Relaxed surfaces of Ti8Fe8Co15 (F-43m)

Miller indices refer to the conventional cell with roughly a = 11.6 Å. A slab's termination, or an adsorbate's site, needn't be the most stable one. Unless it was free, the lattice is the bulk crystal's, which may come from another functional.

A (110) slab (45 Co, 24 Fe and 24 Ti atoms, net moment 115.9 μB), relaxed in r2SCAN with the first 31 atoms held:
93
Lattice="8.1967 0 0 0 11.5919 0 0 0 25.0703" pbc="T T F"
Ti 4.098 4.435 11.448
Fe 0 7.264 11.545
Co 2.071 0 11.551
Co 6.126 0 11.551
Fe 0 1.452 11.569
Fe 4.098 1.468 11.6
Co 2.059 2.898 11.582
Co 6.138 2.898 11.582
Ti 0 4.347 11.573
Co 2.027 5.796 11.595
Co 6.169 5.796 11.595
Fe 4.098 7.247 11.576
Co 2.04 8.694 11.563
Co 6.157 8.694 11.563
Ti 4.098 10.143 11.573
Ti 0 10.231 11.697
Co 4.098 0.013 13.622
Ti 1.925 1.361 13.622
Ti 6.272 1.361 13.622
Co 0 2.929 13.622
Co 4.098 2.898 13.622
Fe 2.077 4.328 13.622
Fe 6.12 4.328 13.622
Co 0 5.796 13.622
Co 4.098 5.783 13.622
Ti 2.049 7.245 13.622
Ti 6.148 7.245 13.622
Co 0 8.663 13.622
Co 4.098 8.694 13.622
Fe 2.053 10.14 13.622
Fe 6.144 10.14 13.622
Ti 0 4.341 7.356
Ti 0 10.13 7.372
Ti 4.098 10.145 7.352
Fe 0 1.444 7.484
Fe 4.098 1.449 7.477
Fe 0 7.271 7.542
Fe 4.098 7.266 7.482
Co 2.046 0.042 7.601
Co 6.151 0.042 7.601
Co 2.052 2.857 7.598
Co 6.145 2.857 7.598
Ti 4.098 4.422 7.551
Co 2.028 5.853 7.592
Co 6.169 5.853 7.592
Co 2.059 8.632 7.625
Co 6.138 8.632 7.625
Ti 2.047 1.442 9.53
Ti 6.15 1.442 9.53
Co 0 2.921 9.498
Co 4.098 2.882 9.521
Fe 2.042 4.346 9.477
Fe 6.155 4.346 9.477
Co 0 5.78 9.516
Ti 2.176 7.155 9.545
Ti 6.02 7.155 9.545
Co 4.098 8.754 9.507
Fe 2.032 10.127 9.487
Fe 6.165 10.127 9.487
Co 0 11.558 9.527
Co 4.098 11.567 9.504
Co 0 8.693 9.551
Ti 0 10.258 15.503
Ti 4.098 10.147 15.641
Co 2.071 0.032 15.702
Co 6.125 0.032 15.702
Fe 0 1.474 15.726
Fe 4.098 1.467 15.678
Co 2.055 2.871 15.674
Co 6.141 2.871 15.674
Ti 0 4.362 15.657
Co 2.049 5.829 15.679
Co 6.148 5.829 15.679
Fe 4.098 7.249 15.739
Fe 0 7.25 15.693
Co 2.041 8.691 15.667
Co 6.156 8.691 15.667
Ti 4.098 4.431 15.785
Co 0 8.746 17.503
Co 0 2.942 17.601
Co 4.098 2.864 17.572
Co 0 5.755 17.599
Co 4.098 8.802 17.575
Co 0 11.527 17.551
Co 4.098 11.544 17.577
Fe 2.025 4.283 17.682
Fe 6.171 4.283 17.682
Fe 2.03 10.144 17.694
Fe 6.167 10.144 17.694
Ti 2.076 7.288 17.762
Ti 6.121 7.288 17.762
Ti 2.047 1.42 17.851
Ti 6.15 1.42 17.851

A (111) slab (30 Co, 16 Fe and 16 Ti atoms, net moment 83.5 μB), relaxed in r2SCAN with the first 23 atoms held:
62
Lattice="8.1967 0 0 -4.0983 7.0985 0 0 0 27.3071" pbc="T T F"
Fe 0 4.732 11.536
Fe 2.022 1.167 11.552
Fe 6.175 1.167 11.552
Fe 4.098 4.764 11.552
Co 0 0 12.377
Co 4.098 0.025 12.359
Co 2.071 3.537 12.359
Co 6.126 3.537 12.359
Ti 4.098 2.366 13.214
Ti 0 2.51 13.265
Ti -1.925 5.844 13.265
Ti 1.925 5.844 13.265
Co 2.04 1.178 14.043
Co 6.157 1.178 14.043
Co 4.098 4.743 14.043
Fe 0 0 14.853
Fe 4.098 0.004 14.888
Fe 2.053 3.547 14.888
Fe 6.144 3.547 14.888
Co 0 2.341 15.741
Co 4.098 2.366 15.723
Co -2.071 5.928 15.741
Co 2.071 5.928 15.741
Co 4.098 0.135 7.514
Co 2.166 3.482 7.514
Co 6.031 3.482 7.514
Fe 0 2.368 8.254
Fe 4.098 2.366 8.314
Fe -2.048 5.915 8.254
Fe 2.048 5.915 8.254
Co 0 4.732 8.907
Co 2.05 1.184 9.016
Co 6.146 1.184 9.016
Co 4.098 4.731 9.016
Ti 0 0 9.72
Ti -2.048 3.55 9.858
Ti 2.048 3.55 9.858
Ti 0 7.097 9.858
Co 0 2.359 10.701
Co 4.098 2.366 10.746
Co -2.055 5.919 10.701
Co 2.055 5.919 10.701
Ti 0 4.732 16.365
Ti 2.055 1.186 16.549
Ti 6.142 1.186 16.549
Ti 4.098 4.726 16.549
Co 0 0 17.428
Co -2.038 3.556 17.415
Co 2.038 3.556 17.415
Co 0 7.086 17.415
Fe 0 2.367 18.317
Fe 4.098 2.366 18.332
Fe -2.048 5.915 18.317
Fe 2.048 5.915 18.317
Co 0 4.732 18.888
Co 2.05 1.184 18.978
Co 6.147 1.184 18.978
Co 4.098 4.731 18.978
Ti 0 0 19.801
Ti -2.018 3.567 19.792
Ti 2.018 3.567 19.792
Ti 0 7.062 19.792

A (311) slab (45 Co, 24 Fe and 24 Ti atoms, net moment 119.7 μB), relaxed in r2SCAN with the first 35 atoms held:
93
Lattice="8.1967 0 0 -4.0983 13.5927 0 0 0 25.167" pbc="T T F"
Fe 0 2.476 10.827
Fe 4.098 2.455 10.798
Fe -2.077 9.259 10.845
Fe 2.077 9.259 10.845
Co 4.098 0.006 11.252
Co 2.059 6.805 11.269
Co 6.138 6.805 11.269
Ti 2.049 4.325 11.701
Ti 6.147 4.325 11.701
Ti 0 11.121 11.701
Ti 4.098 11.271 11.675
Co 2.071 1.873 12.148
Co 6.126 1.873 12.148
Co 4.098 8.65 12.138
Co 0 8.663 12.11
Fe 0 6.176 12.571
Fe 4.098 6.211 12.569
Fe -2.046 12.974 12.577
Fe 2.046 12.974 12.577
Co 0 3.701 13.024
Co 4.098 3.707 13.012
Co -2.059 10.495 13.008
Co 2.059 10.495 13.008
Ti 0 1.161 13.316
Ti 4.098 1.236 13.449
Ti -1.925 7.995 13.529
Ti 1.925 7.995 13.529
Co 2.071 5.541 13.876
Co 6.126 5.541 13.876
Co 4.098 12.344 13.914
Co 0 12.357 13.886
Fe 2.022 3.081 14.34
Fe 6.175 3.081 14.34
Fe 0 9.89 14.322
Fe 4.098 9.869 14.294
Fe 2.112 1.825 7.541
Fe 6.084 1.825 7.541
Co 0 6.221 7.932
Co -2.049 13.084 7.977
Co 2.049 13.084 7.977
Ti 0 3.771 8.201
Ti 4.098 3.999 8.219
Ti -2.037 10.572 8.251
Ti 2.037 10.572 8.251
Co 0 1.269 8.571
Co 4.098 1.267 8.716
Co -1.964 7.996 8.764
Co 1.964 7.996 8.764
Fe 4.098 12.343 8.978
Fe 0 12.387 9.014
Fe 2.024 5.558 9.052
Fe 6.172 5.558 9.052
Co 2.052 3.092 9.522
Co 6.144 3.092 9.522
Co 0 9.933 9.527
Co 4.098 9.917 9.541
Ti 4.098 7.362 9.753
Ti 0 7.424 9.959
Ti 1.893 0.557 10.066
Ti 6.303 0.557 10.066
Co 0 4.906 10.391
Co 4.098 4.923 10.419
Co -2.023 11.68 10.371
Co 2.023 11.68 10.371
Co 2.036 0.641 14.764
Co 6.16 0.641 14.764
Co 4.098 7.43 14.779
Ti 4.098 4.936 15.19
Ti 0 5.144 15.173
Ti -2.044 11.719 15.217
Ti 2.044 11.719 15.217
Co 4.098 2.439 15.639
Co 0 2.471 15.584
Co -2.126 9.249 15.611
Co 2.126 9.249 15.611
Fe 0 0.001 16.138
Fe 2.101 6.745 16.162
Fe 6.096 6.745 16.162
Fe 0 13.553 16.155
Co 0 11.107 16.416
Co 4.098 11.177 16.412
Co 2.041 4.273 16.517
Co 6.155 4.273 16.517
Ti 0 8.392 16.453
Ti 4.098 8.604 16.921
Ti 2.04 1.765 16.972
Ti 6.157 1.765 16.972
Co -2.064 12.906 17.239
Co 2.064 12.906 17.239
Co 0 6.063 17.286
Co 4.098 6.096 17.29
Fe 0 3.645 17.604
Fe 4.098 3.674 17.632

A (100) slab (30 Co, 16 Fe and 16 Ti atoms, net moment 80.4 μB), relaxed in r2SCAN with the first 31 atoms held:
62
Lattice="8.1967 0 0 0 8.1967 0 0 0 24.9442" pbc="T T F"
Co 4.098 4.098 10.23
Co 0 0 10.292
Co 4.098 0 10.261
Co 2.04 2.059 10.261
Co 6.157 2.059 10.261
Co 0 4.098 10.261
Co 2.04 6.138 10.261
Co 6.157 6.138 10.261
Ti 2.049 0 11.71
Ti 6.148 0 11.71
Fe 4.098 2.046 11.708
Fe 0 2.077 11.691
Fe 0 6.12 11.691
Fe 4.098 6.151 11.708
Ti 2.174 4.098 11.798
Ti 6.023 4.098 11.798
Co 0 4.098 13.146
Co 0 0 13.159
Co 4.098 0 13.173
Co 2.027 2.027 13.159
Co 6.169 2.027 13.159
Co 2.027 6.169 13.159
Co 6.169 6.169 13.159
Ti 4.098 2.174 14.52
Ti 4.098 6.023 14.52
Fe 2.077 0 14.628
Fe 6.12 0 14.628
Ti 0 2.049 14.608
Fe 2.046 4.098 14.611
Fe 6.151 4.098 14.611
Ti 0 6.148 14.608
Co 2.105 2.064 7.448
Co 6.091 2.064 7.448
Co 2.105 6.133 7.448
Co 6.091 6.133 7.448
Co 4.098 0 7.472
Co 0 4.098 7.467
Co 4.098 4.098 7.486
Fe 2.08 0 8.736
Fe 6.117 0 8.736
Ti 0 1.985 8.716
Fe 2.02 4.098 8.711
Fe 6.177 4.098 8.711
Ti 0 6.212 8.716
Ti 4.098 2.05 8.779
Ti 4.098 6.147 8.779
Co 4.098 0 15.963
Co 0 0 16.096
Co 2.065 2.05 16.072
Co 6.132 2.05 16.072
Co 0 4.098 16.114
Co 2.065 6.146 16.072
Co 6.132 6.146 16.072
Co 4.098 4.098 16.159
Fe 0 2.013 17.347
Fe 0 6.183 17.347
Fe 4.098 1.948 17.387
Fe 4.098 6.248 17.387
Ti 2.063 4.098 17.51
Ti 6.134 4.098 17.51
Ti 2.235 0 17.628
Ti 5.962 0 17.628
